Relaxed structures from a DFT study of RuF adsorbed on Ru(0001) precovered with 5.9 I per nm²

They can include metastable forms and reference structures, such as a clean host or a free molecule. Learned potentials proposed many of the starting structures, and made any amorphous part.

A slab (FI6Ru65), relaxed in rev-vdW-DF2 with the first 32 atoms held:
72
Lattice="10.8425 0 0 -5.4212 9.3898 0 0 0 22.5" pbc="T T F"
Ru 0 1.565 6
Ru 2.711 1.565 6
Ru 5.421 1.565 6
Ru 8.132 1.565 6
Ru -1.355 3.912 6
Ru 1.355 3.912 6
Ru 4.066 3.912 6
Ru 6.777 3.912 6
Ru -2.711 6.26 6
Ru 0 6.26 6
Ru 2.711 6.26 6
Ru 5.421 6.26 6
Ru -4.066 8.607 6
Ru -1.355 8.607 6
Ru 1.355 8.607 6
Ru 4.066 8.607 6
Ru 1.355 0.783 8.138
Ru 4.066 0.783 8.138
Ru 6.777 0.783 8.138
Ru 9.487 0.783 8.138
Ru 0 3.13 8.138
Ru 2.711 3.13 8.138
Ru 5.421 3.13 8.138
Ru 8.132 3.13 8.138
Ru -1.355 5.477 8.138
Ru 1.355 5.477 8.138
Ru 4.066 5.477 8.138
Ru 6.777 5.477 8.138
Ru -2.711 7.825 8.138
Ru 0 7.825 8.138
Ru 2.711 7.825 8.138
Ru 5.421 7.825 8.138
Ru 0 1.572 10.276
Ru 2.722 1.562 10.262
Ru 5.423 1.56 10.273
Ru 8.142 1.565 10.259
Ru -1.338 3.911 10.265
Ru 1.358 3.904 10.291
Ru 4.069 3.918 10.269
Ru 6.776 3.913 10.27
Ru -2.706 6.256 10.267
Ru -0.003 6.252 10.271
Ru 2.726 6.258 10.279
Ru 5.407 6.261 10.291
Ru -4.062 8.592 10.251
Ru -1.359 8.611 10.264
Ru 1.36 8.606 10.258
Ru 4.076 8.606 10.275
Ru 1.376 0.81 12.289
Ru 4.071 0.763 12.345
Ru 6.796 0.787 12.31
Ru 9.48 0.766 12.328
Ru 2.71 3.101 12.342
Ru 5.434 3.13 12.334
Ru 8.136 3.122 12.296
Ru -1.378 5.477 12.323
Ru 1.345 5.504 12.318
Ru 6.765 5.483 12.322
Ru -2.713 7.809 12.331
Ru 0.003 7.836 12.298
Ru 2.704 7.826 12.333
Ru 5.411 7.845 12.345
Ru 0.006 3.141 12.397
Ru 4.066 5.454 12.361
F -0.052 3.36 14.524
Ru 1.561 2.06 14.566
I 6.979 2.28 14.574
I -2.763 6.114 14.591
I 1.27 7.236 14.585
I 10.592 0.062 14.701
I 3.364 4.142 14.809
I 3.602 0.47 15.009

A slab (FI6Ru65), relaxed in rev-vdW-DF2 with the first 32 atoms held:
72
Lattice="10.8425 0 0 -5.4212 9.3898 0 0 0 22.5" pbc="T T F"
Ru 0 1.565 6
Ru 2.711 1.565 6
Ru 5.421 1.565 6
Ru 8.132 1.565 6
Ru -1.355 3.912 6
Ru 1.355 3.912 6
Ru 4.066 3.912 6
Ru 6.777 3.912 6
Ru -2.711 6.26 6
Ru 0 6.26 6
Ru 2.711 6.26 6
Ru 5.421 6.26 6
Ru -4.066 8.607 6
Ru -1.355 8.607 6
Ru 1.355 8.607 6
Ru 4.066 8.607 6
Ru 1.355 0.783 8.138
Ru 4.066 0.783 8.138
Ru 6.777 0.783 8.138
Ru 9.487 0.783 8.138
Ru 0 3.13 8.138
Ru 2.711 3.13 8.138
Ru 5.421 3.13 8.138
Ru 8.132 3.13 8.138
Ru -1.355 5.477 8.138
Ru 1.355 5.477 8.138
Ru 4.066 5.477 8.138
Ru 6.777 5.477 8.138
Ru -2.711 7.825 8.138
Ru 0 7.825 8.138
Ru 2.711 7.825 8.138
Ru 5.421 7.825 8.138
Ru 4.069 8.607 10.238
Ru -0.005 1.557 10.29
Ru 2.705 1.566 10.289
Ru 5.417 1.562 10.271
Ru 8.152 1.561 10.263
Ru -1.359 3.909 10.28
Ru 1.367 3.919 10.268
Ru 4.072 3.912 10.26
Ru 6.78 3.909 10.274
Ru 5.431 6.246 10.276
Ru -2.72 6.265 10.265
Ru 0.002 6.25 10.261
Ru 2.714 6.255 10.266
Ru -4.067 8.627 10.287
Ru -1.35 8.612 10.26
Ru 1.366 8.603 10.259
Ru 6.792 0.749 12.313
Ru 4.069 0.773 12.339
Ru 2.732 3.142 12.338
Ru 5.417 3.128 12.314
Ru -1.367 5.501 12.304
Ru 1.355 5.491 12.35
Ru 4.049 5.473 12.319
Ru -2.714 7.844 12.316
Ru 0.006 7.825 12.296
Ru 2.732 7.817 12.331
Ru 5.433 7.827 12.321
Ru 9.41 0.688 12.371
Ru 1.377 0.778 12.433
Ru 8.127 3.1 12.375
Ru -0.015 3.251 12.368
Ru 6.793 5.458 12.352
Ru -0.482 1.655 14.176
I 6.662 3.617 14.634
I 0.145 9.232 14.586
I 2.307 1.947 14.735
I -0.365 4.89 14.688
I 3.168 6.476 14.666
I -3.944 7.494 14.66
F 9.708 1.594 15.974

A slab (FI6Ru65), relaxed in rev-vdW-DF2 with the first 32 atoms held:
72
Lattice="10.8425 0 0 -5.4212 9.3898 0 0 0 22.5" pbc="T T F"
Ru 0 1.565 6
Ru 2.711 1.565 6
Ru 5.421 1.565 6
Ru 8.132 1.565 6
Ru -1.355 3.912 6
Ru 1.355 3.912 6
Ru 4.066 3.912 6
Ru 6.777 3.912 6
Ru -2.711 6.26 6
Ru 0 6.26 6
Ru 2.711 6.26 6
Ru 5.421 6.26 6
Ru -4.066 8.607 6
Ru -1.355 8.607 6
Ru 1.355 8.607 6
Ru 4.066 8.607 6
Ru 1.355 0.783 8.138
Ru 4.066 0.783 8.138
Ru 6.777 0.783 8.138
Ru 9.487 0.783 8.138
Ru 0 3.13 8.138
Ru 2.711 3.13 8.138
Ru 5.421 3.13 8.138
Ru 8.132 3.13 8.138
Ru -1.355 5.477 8.138
Ru 1.355 5.477 8.138
Ru 4.066 5.477 8.138
Ru 6.777 5.477 8.138
Ru -2.711 7.825 8.138
Ru 0 7.825 8.138
Ru 2.711 7.825 8.138
Ru 5.421 7.825 8.138
Ru 0.008 1.567 10.29
Ru 2.719 1.557 10.262
Ru 5.416 1.566 10.265
Ru 8.137 1.571 10.272
Ru -1.346 3.898 10.265
Ru 1.35 3.909 10.275
Ru 4.081 3.917 10.251
Ru 6.782 3.911 10.267
Ru -2.712 6.26 10.27
Ru 0.006 6.251 10.259
Ru 2.717 6.252 10.275
Ru 5.414 6.272 10.29
Ru -4.07 8.602 10.269
Ru -1.35 8.609 10.274
Ru 1.359 8.604 10.258
Ru 4.076 8.595 10.279
Ru 1.379 0.797 12.342
Ru 4.086 0.788 12.346
Ru 6.769 0.774 12.298
Ru 9.46 0.778 12.318
Ru 2.699 3.098 12.291
Ru 5.433 3.141 12.331
Ru 8.12 3.15 12.324
Ru -1.347 5.478 12.296
Ru 1.367 5.491 12.329
Ru 4.043 5.476 12.345
Ru 6.765 5.485 12.322
Ru -2.705 7.814 12.335
Ru 0.007 7.805 12.311
Ru 2.706 7.83 12.333
Ru -0.01 3.12 12.392
Ru 5.441 7.836 12.361
F -0.204 3.064 14.518
Ru 1.729 2.315 14.565
I 6.875 4.032 14.591
I -1.196 6.9 14.575
I 2.503 9.365 14.586
I 2.538 4.887 14.703
I -4.609 9.106 14.808
I 4.12 1.336 15.014

A slab (FI6Ru65), relaxed in rev-vdW-DF2 with the first 32 atoms held:
72
Lattice="10.8425 0 0 -5.4212 9.3898 0 0 0 22.5" pbc="T T F"
Ru 0 1.565 6
Ru 2.711 1.565 6
Ru 5.421 1.565 6
Ru 8.132 1.565 6
Ru -1.355 3.912 6
Ru 1.355 3.912 6
Ru 4.066 3.912 6
Ru 6.777 3.912 6
Ru -2.711 6.26 6
Ru 0 6.26 6
Ru 2.711 6.26 6
Ru 5.421 6.26 6
Ru -4.066 8.607 6
Ru -1.355 8.607 6
Ru 1.355 8.607 6
Ru 4.066 8.607 6
Ru 1.355 0.783 8.138
Ru 4.066 0.783 8.138
Ru 6.777 0.783 8.138
Ru 9.487 0.783 8.138
Ru 0 3.13 8.138
Ru 2.711 3.13 8.138
Ru 5.421 3.13 8.138
Ru 8.132 3.13 8.138
Ru -1.355 5.477 8.138
Ru 1.355 5.477 8.138
Ru 4.066 5.477 8.138
Ru 6.777 5.477 8.138
Ru -2.711 7.825 8.138
Ru 0 7.825 8.138
Ru 2.711 7.825 8.138
Ru 5.421 7.825 8.138
Ru 4.073 3.915 10.236
Ru -4.06 8.594 10.246
Ru -0.001 1.556 10.302
Ru 2.706 1.569 10.317
Ru 5.403 1.555 10.295
Ru 8.134 1.561 10.273
Ru -1.341 3.906 10.269
Ru 1.361 3.899 10.281
Ru 6.783 3.914 10.261
Ru -2.705 6.253 10.258
Ru 0.004 6.259 10.266
Ru 2.709 6.259 10.255
Ru 5.416 6.256 10.258
Ru -1.361 8.624 10.292
Ru 1.353 8.613 10.266
Ru 4.072 8.614 10.268
Ru 6.774 0.797 12.327
Ru 8.131 3.13 12.301
Ru 5.405 3.163 12.317
Ru -1.354 5.468 12.304
Ru 1.363 5.491 12.318
Ru 4.053 5.459 12.312
Ru 6.789 5.49 12.319
Ru -2.712 7.79 12.324
Ru 0.012 7.834 12.316
Ru 2.706 7.818 12.306
Ru 5.419 7.822 12.303
Ru 1.262 0.667 12.396
Ru 4.081 0.773 12.429
Ru 9.441 0.775 12.367
Ru -0.008 3.148 12.37
Ru 2.752 3.25 12.378
Ru 2.054 2.022 14.213
F 0.338 3.076 14.544
I 7.897 1.795 14.611
I -2.542 6.184 14.582
I 1.418 7.017 14.571
I 4.741 4.45 14.707
I 5.532 8.872 14.785
I 4.086 0.639 15.126

A slab (FI6Ru65), relaxed in rev-vdW-DF2 with the first 32 atoms held:
72
Lattice="10.8425 0 0 -5.4212 9.3898 0 0 0 22.5" pbc="T T F"
Ru 0 1.565 6
Ru 2.711 1.565 6
Ru 5.421 1.565 6
Ru 8.132 1.565 6
Ru -1.355 3.912 6
Ru 1.355 3.912 6
Ru 4.066 3.912 6
Ru 6.777 3.912 6
Ru -2.711 6.26 6
Ru 0 6.26 6
Ru 2.711 6.26 6
Ru 5.421 6.26 6
Ru -4.066 8.607 6
Ru -1.355 8.607 6
Ru 1.355 8.607 6
Ru 4.066 8.607 6
Ru 1.355 0.783 8.138
Ru 4.066 0.783 8.138
Ru 6.777 0.783 8.138
Ru 9.487 0.783 8.138
Ru 0 3.13 8.138
Ru 2.711 3.13 8.138
Ru 5.421 3.13 8.138
Ru 8.132 3.13 8.138
Ru -1.355 5.477 8.138
Ru 1.355 5.477 8.138
Ru 4.066 5.477 8.138
Ru 6.777 5.477 8.138
Ru -2.711 7.825 8.138
Ru 0 7.825 8.138
Ru 2.711 7.825 8.138
Ru 5.421 7.825 8.138
Ru 0.01 6.246 10.243
Ru 0.004 1.562 10.265
Ru 2.717 1.554 10.268
Ru 5.421 1.557 10.306
Ru 8.133 1.561 10.277
Ru -1.355 3.905 10.271
Ru 1.355 3.923 10.257
Ru 4.072 3.909 10.257
Ru 6.78 3.91 10.273
Ru -2.705 6.27 10.292
Ru 2.711 6.26 10.267
Ru 5.431 6.261 10.256
Ru -4.039 8.61 10.279
Ru -1.348 8.608 10.293
Ru 1.359 8.619 10.262
Ru 4.071 8.612 10.269
Ru 1.336 0.789 12.328
Ru 9.499 0.798 12.32
Ru 0.009 3.117 12.319
Ru 2.704 3.147 12.285
Ru 8.116 3.14 12.323
Ru 5.41 3.154 12.336
Ru -1.332 5.475 12.33
Ru 1.337 5.507 12.341
Ru 4.075 5.488 12.304
Ru 6.775 5.466 12.32
Ru 0.077 7.776 12.319
Ru 2.721 7.812 12.322
Ru 5.438 7.812 12.302
Ru 6.799 0.784 12.383
Ru 4.048 0.873 12.438
Ru -2.749 7.809 12.393
Ru -0.777 8.49 14.293
F -2.679 7.805 14.544
I -0.02 1.53 14.59
I 3.839 2.52 14.605
I 4.162 6.977 14.558
I 7.465 4.354 14.679
I 0.236 5.708 14.809
I 6.822 0.36 15.101
